Relaxed structures from a DFT study of interstitial H near the interface of SiO2 on Si(110)

They can include metastable forms and reference structures, such as a clean host or a free molecule. Learned potentials proposed many of the starting structures, and made any amorphous part.

A periodic cell (H7O73Si152, charge -1), relaxed in r2SCAN:
232
Lattice="10.8886 0 0 0 11.5491 0 -0.1241 0.8352 31.0585" pbc="T T T"
Si 1.529 4.103 0.535
Si 1.508 0.323 0.614
Si 7.934 2.165 0.628
Si 7.969 6.088 0.636
Si 2.874 6.052 0.682
Si 1.445 7.904 0.674
Si 2.732 9.875 0.708
Si 6.634 0.216 0.834
Si 2.914 2.206 0.769
Si 6.68 4.14 0.848
Si 8.077 9.934 0.807
Si 6.696 8.042 0.858
Si 9.508 2.205 2.434
Si 0.035 4.121 2.433
Si 9.526 6.046 2.448
Si 0.019 0.304 2.489
Si 0.001 7.965 2.55
Si 9.547 9.915 2.621
Si 4.077 6.048 2.698
Si 4 9.891 2.695
Si 5.354 0.257 2.764
Si 4.059 2.215 2.789
Si 5.409 4.127 2.784
Si 5.391 8.001 2.775
Si 1.298 0.29 4.503
Si 8.189 2.202 4.452
Si 1.293 4.133 4.475
Si 8.194 6.048 4.458
Si 1.302 7.971 4.532
Si 6.821 0.277 4.58
Si 2.642 2.213 4.618
Si 6.84 4.127 4.603
Si 2.659 6.05 4.557
Si 6.833 7.976 4.601
Si 2.64 9.904 4.58
Si 8.185 9.906 4.558
Si 9.502 2.204 6.42
Si 10.856 4.131 6.426
Si 9.503 6.056 6.428
Si 5.424 0.281 6.481
Si 10.86 0.282 6.453
Si 4.057 2.21 6.497
Si 5.435 4.127 6.494
Si 4.058 6.046 6.463
Si 5.428 7.973 6.494
Si 10.86 7.975 6.473
Si 4.056 9.903 6.473
Si 9.509 9.905 6.493
Si 1.344 0.277 8.379
Si 6.771 0.28 8.406
Si 2.7 2.205 8.413
Si 8.136 2.201 8.355
Si 1.335 4.128 8.361
Si 6.778 4.128 8.418
Si 2.704 6.051 8.388
Si 8.137 6.053 8.358
Si 1.347 7.975 8.392
Si 6.778 7.973 8.419
Si 2.706 9.902 8.407
Si 8.127 9.906 8.399
Si 4.057 2.205 10.337
Si 9.5 2.196 10.278
Si -0.037 4.127 10.284
Si 5.415 4.13 10.339
Si 4.056 6.059 10.314
Si 9.499 6.06 10.283
Si -0.029 7.987 10.312
Si 5.429 7.972 10.346
Si 4.066 9.889 10.337
Si 9.495 9.904 10.31
Si -0.022 11.818 10.299
Si 5.413 11.823 10.33
Si 2.68 2.197 12.236
Si 8.134 2.197 12.202
Si 1.326 4.134 12.206
Si 2.662 6.071 12.206
Si 8.134 6.059 12.208
Si 1.314 7.99 12.249
Si 8.155 9.894 12.241
Si 1.362 11.797 12.209
Si 6.787 11.811 12.241
Si 6.781 4.13 12.257
Si 6.775 7.989 12.28
Si 2.712 9.887 12.258
Si 9.583 2.155 14.047
Si 4.059 2.184 14.139
Si -0.034 4.127 14.128
Si 5.339 4.153 14.13
Si 9.483 6.049 14.13
Si 4.031 6.091 14.119
Si 0.012 11.792 14.144
Si -0.038 7.971 14.2
Si 5.403 7.99 14.218
Si 4.033 9.909 14.233
Si 9.494 9.896 14.18
Si 5.418 11.831 14.161
Si 8.521 1.805 16.037
Si 1.44 4.108 15.968
Si 2.703 6.065 16.043
Si 8.058 6.095 15.998
Si 2.756 2.164 16.078
Si 6.47 4.425 16.117
Si 8.069 9.889 16.058
Si 6.786 11.812 16.069
Si 1.304 11.852 16.119
H 7.504 3.153 16.169
Si 1.286 7.967 16.17
Si 6.698 7.987 16.191
Si 2.66 9.905 16.189
Si 9.485 5.921 17.818
Si 0.163 4.179 17.876
Si 4.089 2.181 18.032
Si 9.687 2.276 17.987
Si 3.938 6.041 18.04
Si 10.666 7.952 18.025
Si 9.405 9.959 17.954
Si 5.454 11.817 18.007
Si 5.317 4.177 18.13
Si 5.285 7.936 18.147
Si -0.032 11.79 18.087
Si 4.006 9.975 18.163
O 8.515 2.754 19.06
O 8.547 5.513 19.127
H 3.162 2.121 19.204
O 1.01 4.323 19.306
O 2.924 6.154 19.346
O 8.505 10.08 19.346
O 6.326 4.147 19.448
O 0.894 11.512 19.426
O 6.408 11.721 19.354
O 6.096 7.673 19.588
O 3.186 10.249 19.588
Si 7.923 4.127 19.69
Si 1.829 5.373 20.234
Si 0.24 7.921 20.322
Si 7.419 10.845 20.253
Si 1.812 10.597 20.387
O 1.128 9.194 20.809
O 0.862 6.507 20.863
H 9.801 8.05 20.956
Si 6.103 8.186 21.11
O 6.655 9.707 21.119
O 8.329 4.075 21.238
O 8.096 11.879 21.302
O 2.518 4.558 21.443
O 4.621 8.224 21.786
O 1.984 11.423 21.763
O 6.966 7.198 22.088
O 3.07 2.116 22.344
O 4.949 3.976 22.344
Si 3.349 3.702 22.5
Si 8.743 4.584 22.693
Si 7.701 0.828 22.786
O 6.593 1.996 22.782
O 9.183 6.15 22.772
Si 2.09 0.974 22.936
O 9.986 3.723 23.241
Si 8.098 7.256 23.26
O 0.705 1.668 23.419
Si 6.084 3.409 23.364
Si 4.448 8.341 23.39
O 8.421 8.849 23.439
O 9.023 1.291 23.565
O 7.378 4.363 23.564
O 7.03 11.158 23.579
O 3.212 9.289 23.774
Si 10.217 2.29 23.961
O 2.936 4.058 24.039
O 4.118 6.866 23.997
O 5.824 8.92 24.039
Si 7.238 9.7 24.192
O 2.705 11.798 24.258
H 0.393 9.225 24.551
O 0.797 10.092 24.621
O 5.348 3.284 24.815
O 7.829 6.829 24.824
Si 2.397 10.285 24.758
Si 3.897 3.801 25.328
Si 3.605 6.699 25.527
O 10.139 2.533 25.571
O 2 6.96 25.619
O 7.612 9.905 25.753
O 10.287 7.162 25.906
O 9.082 4.881 26.125
O 3.996 5.233 26.09
Si 8.811 6.474 26.066
O 3.264 2.681 26.289
O 2.871 10.037 26.294
H 6.707 12.247 26.267
O 4.361 7.845 26.368
Si 9.474 3.435 26.74
Si 0.806 7.034 26.705
Si 6.791 10.878 26.774
O 5.322 10.271 26.955
Si 4.076 9.28 27.063
O 8.136 2.797 27.405
O 8.132 7.041 27.417
O 1.379 1.302 27.568
Si 2.657 2.275 27.718
O 0.881 5.749 27.655
O 1.024 8.297 27.675
O 10.485 3.578 28
O 7.492 10.863 28.23
O 9.874 12.022 28.346
O 2.187 3.626 28.487
O 9.699 9.419 28.498
O 3.748 1.479 28.613
Si 0.805 4.459 28.602
O 3.86 8.904 28.626
O 7.378 4.954 28.697
Si 0.552 12.119 28.746
O 5.931 2.84 28.846
Si 7.454 3.356 28.769
Si 7.415 6.553 28.776
Si 0.374 9.175 28.849
O 5.905 7.143 28.853
O 1.127 10.61 28.911
Si 8.944 10.8 28.886
Si 4.761 7.997 29.63
Si 4.808 2.054 29.691
O 8.305 2.917 30.088
O 0.571 4.872 30.147
O 8.294 6.986 30.079
O 0.687 1.332 30.169
O 0.494 8.502 30.31
O 3.762 6.999 30.425
O 5.533 0.89 30.544
O 8.862 10.883 30.491
O 5.523 8.997 30.641
H 3.544 10.711 30.619
O 4.006 3.033 30.696
H 5.598 5.034 30.773

A periodic cell (H7O73Si152, net moment 1 μB), relaxed in r2SCAN:
232
Lattice="10.8886 0 0 0 11.5491 0 -0.1241 0.8352 31.0585" pbc="T T T"
Si 1.528 4.101 0.53
Si 1.506 0.321 0.606
Si 7.929 2.162 0.622
Si 7.964 6.086 0.632
Si 2.871 6.051 0.677
Si 1.441 7.902 0.667
Si 2.729 9.872 0.699
Si 6.632 0.212 0.828
Si 2.911 2.204 0.762
Si 6.676 4.137 0.842
Si 8.075 9.931 0.801
Si 6.694 8.04 0.853
Si 9.506 2.203 2.428
Si 0.033 4.118 2.428
Si 9.523 6.043 2.443
Si 0.017 0.301 2.485
Si -0.002 7.961 2.546
Si 9.546 9.912 2.616
Si 4.074 6.045 2.694
Si 3.997 9.887 2.688
Si 5.35 0.252 2.759
Si 4.056 2.21 2.784
Si 5.405 4.123 2.777
Si 5.387 7.997 2.77
Si 8.187 2.198 4.445
Si 1.296 0.284 4.499
Si 1.29 4.129 4.468
Si 8.191 6.044 4.452
Si 1.3 7.966 4.526
Si 6.819 0.273 4.573
Si 2.639 2.209 4.612
Si 6.838 4.123 4.594
Si 2.656 6.046 4.552
Si 6.831 7.973 4.594
Si 2.638 9.899 4.574
Si 8.183 9.902 4.551
Si 10.857 0.277 6.447
Si 9.5 2.198 6.414
Si 10.852 4.127 6.421
Si 9.499 6.051 6.422
Si 5.423 0.279 6.474
Si 4.056 2.206 6.49
Si 5.433 4.125 6.487
Si 4.057 6.044 6.455
Si 5.425 7.97 6.486
Si 10.856 7.97 6.467
Si 4.055 9.899 6.466
Si 9.507 9.9 6.486
Si 8.134 2.199 8.348
Si 1.343 0.275 8.372
Si 6.77 0.277 8.399
Si 2.701 2.203 8.407
Si 1.335 4.125 8.353
Si 6.776 4.125 8.41
Si 2.704 6.047 8.382
Si 8.134 6.051 8.354
Si 1.344 7.972 8.386
Si 6.773 7.972 8.414
Si 2.706 9.898 8.401
Si 8.128 9.901 8.393
Si 4.055 2.202 10.331
Si 9.499 2.196 10.272
Si -0.034 4.127 10.278
Si 5.417 4.127 10.334
Si 4.055 6.053 10.312
Si 9.498 6.056 10.277
Si -0.028 7.982 10.309
Si 5.424 7.971 10.343
Si 4.064 9.889 10.332
Si 9.499 9.9 10.304
Si -0.023 11.819 10.296
Si 5.413 11.822 10.323
Si 2.678 2.198 12.236
Si 8.132 2.193 12.198
Si 1.324 4.134 12.206
Si 2.667 6.071 12.21
Si 8.138 6.06 12.205
Si 8.156 9.895 12.236
Si 1.355 11.799 12.213
Si 6.784 11.808 12.234
Si 6.785 4.131 12.252
Si 1.315 7.988 12.251
Si 6.777 7.988 12.276
Si 2.711 9.889 12.261
Si 9.581 2.16 14.045
Si 4.057 2.185 14.14
Si -0.028 4.127 14.134
Si 5.343 4.151 14.123
Si 4.033 6.099 14.121
Si 9.485 6.054 14.127
Si 0.016 11.788 14.145
Si -0.029 7.972 14.202
Si 5.407 7.998 14.213
Si 4.031 9.912 14.232
Si 9.496 9.891 14.173
Si 5.42 11.832 14.153
Si 8.491 1.845 16.039
Si 1.447 4.11 15.973
Si 2.704 6.071 16.046
Si 8.065 6.112 16.002
Si 2.758 2.167 16.082
Si 6.478 4.437 16.117
Si 8.078 9.892 16.059
Si 6.78 11.811 16.069
Si 1.311 11.851 16.122
H 7.522 3.177 16.184
Si 1.286 7.97 16.178
Si 6.695 8.004 16.195
Si 2.664 9.904 16.194
Si 9.484 5.928 17.828
Si 0.166 4.186 17.88
Si 4.094 2.183 18.036
Si 9.69 2.28 17.996
Si 3.942 6.048 18.044
Si 10.671 7.953 18.038
Si 9.407 9.954 17.966
Si 5.462 11.818 18.017
Si 5.326 4.177 18.139
Si -0.028 11.786 18.092
Si 5.287 7.947 18.162
Si 4.007 9.982 18.172
O 8.511 2.758 19.054
O 8.548 5.513 19.13
H 3.172 2.127 19.211
O 1.008 4.332 19.308
O 2.932 6.143 19.346
O 8.508 10.084 19.349
O 0.897 11.519 19.425
O 6.42 11.727 19.354
O 6.33 4.15 19.454
O 6.097 7.675 19.593
O 3.186 10.262 19.588
Si 7.928 4.128 19.704
Si 1.836 5.37 20.244
Si 0.244 7.923 20.339
Si 7.424 10.849 20.265
Si 1.815 10.607 20.396
O 1.131 9.201 20.804
O 0.875 6.511 20.867
H 9.803 8.051 20.965
Si 6.102 8.187 21.121
O 6.651 9.71 21.115
O 8.345 4.072 21.243
O 8.102 11.884 21.306
O 2.524 4.55 21.442
O 4.619 8.223 21.787
O 1.982 11.434 21.764
O 6.971 7.198 22.087
O 3.079 2.115 22.346
O 4.955 3.977 22.345
Si 3.357 3.7 22.508
Si 8.75 4.587 22.704
Si 7.707 0.831 22.795
O 6.6 2 22.782
O 9.186 6.154 22.77
Si 2.095 0.979 22.946
O 9.992 3.726 23.248
Si 8.101 7.258 23.265
O 0.712 1.676 23.422
Si 6.088 3.41 23.37
Si 4.445 8.342 23.395
O 8.421 8.851 23.44
O 9.031 1.293 23.567
O 7.381 4.367 23.564
O 7.034 11.159 23.578
O 3.209 9.29 23.773
Si 10.223 2.292 23.969
O 2.94 4.058 24.042
O 4.118 6.865 23.997
O 5.824 8.921 24.033
Si 7.238 9.701 24.196
O 2.709 11.797 24.26
H 0.371 9.242 24.619
O 0.793 10.103 24.612
O 5.35 3.283 24.817
O 7.832 6.829 24.826
Si 2.393 10.284 24.761
Si 3.899 3.802 25.334
Si 3.607 6.7 25.53
O 10.143 2.532 25.577
O 2.003 6.961 25.622
O 7.607 9.905 25.757
O 10.289 7.163 25.906
O 9.085 4.88 26.125
O 4 5.234 26.093
Si 8.814 6.474 26.068
O 3.264 2.682 26.293
O 2.862 10.031 26.296
H 6.708 12.25 26.271
O 4.365 7.847 26.366
Si 9.473 3.435 26.743
Si 0.808 7.031 26.707
Si 6.785 10.88 26.777
O 5.314 10.278 26.954
Si 4.073 9.28 27.063
O 8.133 2.797 27.403
O 8.134 7.039 27.418
O 1.375 1.3 27.567
Si 2.653 2.272 27.719
O 0.881 5.744 27.653
O 1.023 8.293 27.678
O 10.48 3.576 28.007
O 7.484 10.859 28.235
O 9.869 12.019 28.344
O 2.183 3.62 28.494
O 9.694 9.416 28.495
O 3.743 1.474 28.615
Si 0.802 4.456 28.603
O 3.858 8.902 28.626
O 7.376 4.952 28.702
Si 0.546 12.116 28.742
O 5.929 2.836 28.846
Si 7.451 3.353 28.766
Si 7.415 6.551 28.774
Si 0.369 9.172 28.848
O 5.906 7.143 28.855
O 1.121 10.608 28.915
Si 8.94 10.797 28.883
Si 4.759 7.995 29.627
Si 4.806 2.05 29.688
O 8.302 2.912 30.087
O 0.568 4.873 30.148
O 8.294 6.985 30.08
O 0.679 1.33 30.169
O 0.485 8.5 30.31
O 3.762 6.996 30.425
O 5.53 0.886 30.544
O 8.863 10.879 30.491
O 5.516 8.996 30.642
H 3.545 10.707 30.615
O 4.008 3.03 30.699
H 5.59 5.032 30.771

A periodic cell (H7O73Si152, charge +1), relaxed in r2SCAN:
232
Lattice="10.8886 0 0 0 11.5491 0 -0.1241 0.8352 31.0585" pbc="T T T"
Si 1.529 4.098 0.53
Si 1.505 0.318 0.602
Si 7.927 2.16 0.62
Si 7.963 6.083 0.63
Si 2.869 6.048 0.676
Si 1.441 7.9 0.664
Si 2.727 9.87 0.694
Si 6.632 0.209 0.828
Si 2.91 2.201 0.761
Si 6.675 4.135 0.839
Si 8.074 9.929 0.8
Si 6.694 8.037 0.853
Si 9.506 2.202 2.424
Si 0.032 4.117 2.427
Si 9.523 6.042 2.441
Si 0.016 0.3 2.483
Si -0.003 7.96 2.543
Si 9.546 9.911 2.614
Si 4.074 6.044 2.694
Si 3.995 9.886 2.684
Si 5.347 0.251 2.757
Si 4.055 2.209 2.783
Si 5.402 4.122 2.774
Si 5.385 7.997 2.768
Si 8.185 2.198 4.438
Si 8.189 6.045 4.446
Si 1.295 0.284 4.496
Si 1.289 4.129 4.465
Si 2.654 6.046 4.549
Si 1.299 7.966 4.522
Si 8.182 9.902 4.547
Si 6.819 0.273 4.567
Si 2.636 2.208 4.609
Si 6.838 4.123 4.588
Si 6.831 7.973 4.591
Si 2.636 9.899 4.57
Si 10.854 0.278 6.443
Si 9.5 2.199 6.405
Si 10.848 4.129 6.415
Si 9.497 6.053 6.416
Si 5.422 0.279 6.467
Si 4.057 2.206 6.484
Si 5.431 4.126 6.478
Si 4.058 6.046 6.451
Si 5.423 7.973 6.48
Si 10.854 7.971 6.461
Si 4.055 9.901 6.459
Si 9.507 9.9 6.48
Si 8.131 2.202 8.336
Si 1.335 4.128 8.345
Si 8.129 6.055 8.346
Si 1.343 0.277 8.366
Si 6.771 0.277 8.39
Si 2.698 2.205 8.398
Si 6.776 4.127 8.399
Si 2.702 6.049 8.376
Si 1.344 7.974 8.378
Si 6.768 7.976 8.409
Si 2.703 9.9 8.393
Si 8.128 9.901 8.389
Si 4.051 2.203 10.323
Si 9.501 2.201 10.255
Si -0.034 4.132 10.269
Si 5.412 4.127 10.318
Si 4.055 6.054 10.307
Si 9.499 6.06 10.264
Si -0.021 7.979 10.305
Si 5.416 7.978 10.339
Si 4.053 9.898 10.329
Si 9.504 9.899 10.298
Si -0.027 11.824 10.29
Si 5.408 11.824 10.31
Si 2.673 2.203 12.231
Si 8.125 2.192 12.171
Si 1.322 4.138 12.201
Si 6.793 4.137 12.224
Si 2.683 6.063 12.217
Si 8.142 6.068 12.191
Si 8.155 9.898 12.226
Si 1.334 11.814 12.221
Si 6.78 11.807 12.218
Si 1.324 7.985 12.251
Si 6.776 7.992 12.268
Si 2.698 9.9 12.262
Si 9.559 2.189 14.027
Si 4.048 2.176 14.138
Si -0.023 4.14 14.135
Si 5.363 4.122 14.099
Si 4.054 6.096 14.133
Si 9.492 6.069 14.109
Si 5.41 11.824 14.131
Si -0.02 7.981 14.197
Si 5.41 8.008 14.205
Si 4.02 9.911 14.227
Si 9.492 9.889 14.164
Si -0.003 11.797 14.161
Si 8.431 1.892 16.02
Si 1.449 4.11 15.975
Si 2.698 6.077 16.042
Si 8.09 6.135 15.994
Si 2.761 2.17 16.088
Si 6.534 4.409 16.093
Si 8.091 9.899 16.063
Si 6.745 11.807 16.061
Si 1.315 11.851 16.127
Si 1.285 7.977 16.176
Si 6.677 8.022 16.202
Si 2.667 9.904 16.196
H 7.603 3.235 16.317
Si 9.486 5.939 17.836
Si 0.167 4.192 17.88
Si 4.101 2.185 18.042
Si 9.684 2.287 17.996
Si 3.951 6.05 18.024
Si 10.683 7.951 18.043
Si 9.411 9.943 17.983
Si 5.46 11.815 18.035
Si 5.352 4.167 18.128
Si -0.026 11.78 18.094
Si 5.278 7.96 18.183
Si 3.993 9.988 18.183
O 8.492 2.769 19.031
O 8.547 5.52 19.128
H 3.194 2.163 19.228
O 0.992 4.333 19.311
O 2.976 6.068 19.343
O 6.441 11.725 19.347
O 8.514 10.076 19.359
O 0.886 11.554 19.434
O 6.334 4.163 19.451
O 6.089 7.672 19.6
O 3.164 10.28 19.585
Si 7.932 4.137 19.716
Si 1.85 5.348 20.253
Si 0.251 7.919 20.348
Si 7.429 10.845 20.278
Si 1.799 10.627 20.407
O 1.107 9.22 20.791
O 0.919 6.522 20.856
H 9.805 8.018 20.963
Si 6.097 8.183 21.136
O 6.64 9.708 21.108
O 8.368 4.068 21.241
O 8.109 11.883 21.308
O 2.515 4.522 21.45
O 4.612 8.216 21.79
O 1.972 11.442 21.772
O 6.975 7.194 22.085
O 4.956 3.972 22.343
O 3.091 2.102 22.357
Si 3.362 3.687 22.524
Si 8.756 4.588 22.712
Si 7.712 0.83 22.803
O 6.61 2.004 22.776
O 9.189 6.156 22.763
Si 2.097 0.979 22.965
O 9.994 3.725 23.256
Si 8.103 7.257 23.271
O 0.717 1.684 23.429
Si 6.089 3.409 23.372
Si 4.438 8.337 23.403
O 8.417 8.852 23.436
O 9.039 1.289 23.568
O 7.378 4.372 23.554
O 7.033 11.156 23.573
O 3.203 9.287 23.774
Si 10.227 2.292 23.981
O 4.116 6.86 24
O 5.824 8.918 24.024
O 2.944 4.052 24.052
Si 7.235 9.7 24.2
O 2.707 11.786 24.269
O 0.787 10.104 24.609
H 0.343 9.26 24.711
O 5.354 3.278 24.818
O 7.837 6.825 24.826
Si 2.386 10.274 24.771
Si 3.905 3.796 25.346
Si 3.611 6.694 25.538
O 10.143 2.528 25.586
O 2.008 6.953 25.631
O 7.601 9.905 25.758
O 10.293 7.16 25.906
O 9.086 4.876 26.123
O 4.01 5.23 26.099
Si 8.818 6.47 26.073
O 3.27 2.675 26.3
O 2.854 10.017 26.302
H 6.708 12.25 26.273
O 4.372 7.846 26.365
Si 9.471 3.432 26.75
Si 0.81 7.025 26.713
Si 6.779 10.881 26.781
O 5.307 10.281 26.951
Si 4.073 9.275 27.067
O 8.128 2.794 27.403
O 8.136 7.035 27.419
O 1.373 1.296 27.567
Si 2.651 2.267 27.725
O 0.878 5.739 27.66
O 1.021 8.291 27.68
O 10.476 3.572 28.014
O 7.479 10.856 28.238
O 9.865 12.017 28.343
O 2.181 3.616 28.498
O 9.691 9.413 28.495
O 3.738 1.468 28.623
Si 0.8 4.451 28.608
O 3.858 8.896 28.628
O 7.376 4.949 28.705
Si 0.543 12.113 28.742
O 5.925 2.833 28.847
Si 7.447 3.35 28.766
Si 7.416 6.548 28.775
Si 0.365 9.17 28.849
O 5.908 7.141 28.857
O 1.116 10.605 28.919
Si 8.936 10.795 28.883
Si 4.761 7.991 29.629
Si 4.805 2.046 29.69
O 8.299 2.907 30.087
O 8.296 6.982 30.081
O 0.675 1.328 30.169
O 0.566 4.868 30.153
O 0.481 8.496 30.312
O 3.764 6.991 30.429
O 5.529 0.882 30.547
O 8.862 10.878 30.491
O 5.514 8.993 30.646
H 3.549 10.705 30.614
O 4.011 3.027 30.704
H 5.586 5.031 30.771

A periodic cell (H7O73Si152, net moment 1 μB), relaxed in r2SCAN:
232
Lattice="10.8886 0 0 0 11.5491 0 -0.1241 0.8352 31.0585" pbc="T T T"
Si 1.53 4.09 0.529
Si 1.508 0.31 0.603
Si 7.931 2.153 0.618
Si 7.962 6.072 0.627
Si 2.873 6.043 0.666
Si 1.442 7.892 0.666
Si 2.73 9.861 0.698
Si 6.642 0.198 0.833
Si 2.914 2.193 0.763
Si 6.673 4.125 0.84
Si 6.695 8.028 0.849
Si 8.082 9.915 0.799
Si 9.507 2.189 2.424
Si 0.035 4.104 2.429
Si 9.521 6.026 2.439
Si 0.017 0.286 2.482
Si -0.002 7.944 2.543
Si 9.549 9.895 2.615
Si 4.073 6.029 2.688
Si 3.997 9.871 2.686
Si 5.351 0.236 2.758
Si 4.054 2.193 2.786
Si 5.402 4.106 2.775
Si 5.387 7.98 2.766
Si 8.185 2.179 4.441
Si 8.189 6.024 4.449
Si 1.294 0.265 4.498
Si 1.288 4.11 4.47
Si 2.655 6.027 4.549
Si 1.298 7.946 4.524
Si 8.181 9.882 4.548
Si 6.819 0.254 4.571
Si 2.636 2.188 4.613
Si 6.835 4.104 4.591
Si 6.829 7.953 4.592
Si 2.636 9.88 4.57
Si 10.852 0.253 6.445
Si 9.496 2.175 6.411
Si 10.847 4.106 6.422
Si 9.493 6.029 6.422
Si 5.421 0.255 6.471
Si 4.054 2.182 6.489
Si 5.429 4.101 6.483
Si 4.054 6.021 6.456
Si 5.422 7.948 6.484
Si 10.852 7.946 6.464
Si 4.052 9.876 6.461
Si 9.503 9.875 6.484
Si 8.128 2.174 8.344
Si 1.339 0.248 8.368
Si 6.766 0.248 8.396
Si 2.695 2.177 8.403
Si 1.329 4.099 8.355
Si 6.769 4.098 8.407
Si 2.699 6.021 8.385
Si 8.125 6.025 8.353
Si 1.338 7.944 8.383
Si 6.763 7.947 8.416
Si 2.7 9.87 8.394
Si 8.125 9.871 8.395
Si 4.046 2.173 10.328
Si 9.494 2.168 10.266
Si -0.038 4.098 10.281
Si 5.409 4.097 10.33
Si 4.046 6.02 10.32
Si 9.489 6.022 10.275
Si -0.031 7.94 10.309
Si 5.41 7.944 10.348
Si 4.047 9.865 10.332
Si 9.499 9.866 10.306
Si -0.031 11.792 10.291
Si 5.404 11.793 10.315
Si 2.668 2.172 12.233
Si 8.128 2.164 12.188
Si 1.309 4.097 12.223
Si 6.777 4.099 12.244
Si 2.683 6.017 12.242
Si 8.14 6.023 12.211
Si 8.145 9.866 12.233
Si 1.322 11.785 12.224
Si 6.773 11.781 12.223
Si 1.314 7.936 12.253
Si 6.776 7.95 12.275
Si 2.675 9.855 12.253
Si 4.055 2.164 14.128
Si 9.486 2.153 14.102
Si 9.492 6.02 14.135
Si -0.036 11.79 14.148
Si 5.368 11.775 14.113
Si -0.041 4.083 14.164
Si 5.408 4.088 14.166
Si 4.066 6.036 14.155
Si -0.036 7.943 14.194
Si 5.412 7.956 14.214
Si 4.012 9.855 14.199
Si 9.49 9.863 14.167
Si 8.103 2.08 15.99
Si 1.427 4.096 16.018
Si 8.095 5.991 16.02
Si 8.069 9.868 16.048
Si 6.695 11.755 16.029
Si 2.765 2.165 16.076
Si 6.771 4.045 16.085
Si 2.701 6.046 16.062
Si 1.332 11.84 16.071
Si 6.724 7.941 16.189
Si 1.29 7.953 16.158
Si 2.661 9.878 16.159
H 9.776 3.446 16.658
Si 9.612 2.397 17.858
Si 9.515 5.943 17.866
Si 4.104 2.169 18.031
Si 5.431 4.107 18.043
Si 0.244 4.223 18.008
Si 4.04 6.005 17.989
Si 10.685 7.983 18.014
Si 9.411 9.985 17.95
Si 5.422 11.774 18.004
Si -0.044 11.851 17.986
Si 5.303 7.945 18.141
Si 3.962 9.957 18.155
O 8.511 2.859 18.989
H 3.191 2.158 19.213
O 8.537 5.594 19.161
O 6.419 11.692 19.315
O 6.326 4.182 19.442
O 1.13 4.45 19.386
O 3.192 6.057 19.401
O 8.543 10.106 19.352
O 0.859 11.701 19.358
O 3.059 10.247 19.52
O 6.103 7.683 19.578
Si 7.922 4.194 19.704
Si 1.996 5.465 20.302
Si 0.265 7.988 20.306
Si 1.728 10.725 20.329
Si 7.427 10.85 20.25
O 1.107 6.699 20.844
O 0.932 9.392 20.767
H 9.816 7.932 20.924
Si 6.119 8.18 21.11
O 6.67 9.703 21.105
O 8.341 4.084 21.241
O 8.078 11.908 21.284
O 2.565 4.66 21.566
O 1.986 11.535 21.69
O 4.638 8.207 21.782
O 6.997 7.194 22.073
O 3.102 2.172 22.356
O 4.995 4.009 22.404
Si 3.398 3.747 22.572
Si 8.774 4.589 22.699
Si 7.719 0.835 22.788
O 6.615 2.006 22.815
O 9.214 6.155 22.762
Si 2.12 1.019 22.923
O 10.02 3.726 23.229
Si 8.125 7.258 23.254
O 0.743 1.692 23.44
Si 6.126 3.419 23.414
Si 4.462 8.329 23.389
O 8.44 8.852 23.43
O 9.062 1.288 23.533
O 7.427 4.365 23.59
O 7.059 11.156 23.571
O 3.221 9.276 23.756
Si 10.24 2.295 23.96
O 4.141 6.856 24.006
O 5.841 8.919 24.019
O 2.982 4.06 24.113
Si 7.255 9.697 24.187
O 2.748 11.792 24.204
H 0.38 9.272 24.609
O 0.812 10.128 24.576
Si 2.414 10.291 24.729
O 7.855 6.832 24.816
O 5.404 3.293 24.87
Si 3.953 3.808 25.393
Si 3.635 6.699 25.543
O 10.134 2.53 25.567
O 2.028 6.94 25.635
O 7.617 9.897 25.751
O 10.307 7.155 25.911
O 9.093 4.878 26.124
O 4.052 5.25 26.136
Si 8.828 6.472 26.065
O 3.318 2.682 26.342
O 2.872 10.045 26.27
H 6.752 12.252 26.264
O 4.384 7.869 26.356
Si 9.474 3.431 26.738
Si 0.826 7.02 26.711
Si 6.802 10.881 26.768
O 5.318 10.306 26.935
Si 4.083 9.301 27.049
O 8.133 2.794 27.398
O 8.138 7.031 27.413
O 1.381 1.299 27.566
Si 2.662 2.264 27.745
O 0.889 5.738 27.666
O 1.042 8.289 27.675
O 10.484 3.567 28
O 7.491 10.843 28.23
O 9.873 12.009 28.34
O 2.183 3.611 28.515
O 9.705 9.406 28.487
Si 0.801 4.447 28.609
O 3.87 8.921 28.612
O 3.731 1.45 28.651
O 7.356 4.945 28.69
Si 0.55 12.11 28.738
O 5.926 2.815 28.841
Si 7.445 3.346 28.759
Si 7.41 6.544 28.765
O 5.905 7.146 28.844
Si 0.38 9.166 28.842
O 1.128 10.603 28.909
Si 8.946 10.784 28.879
Si 4.76 8.002 29.614
Si 4.812 2.033 29.7
O 8.298 2.911 30.081
O 8.29 6.968 30.074
O 0.678 1.32 30.167
O 0.557 4.859 30.155
O 0.49 8.493 30.305
O 3.756 7.004 30.408
O 5.54 0.868 30.549
O 8.868 10.863 30.487
O 5.519 8.992 30.638
H 3.546 10.693 30.614
O 4.025 3.019 30.713
H 5.588 5.024 30.768
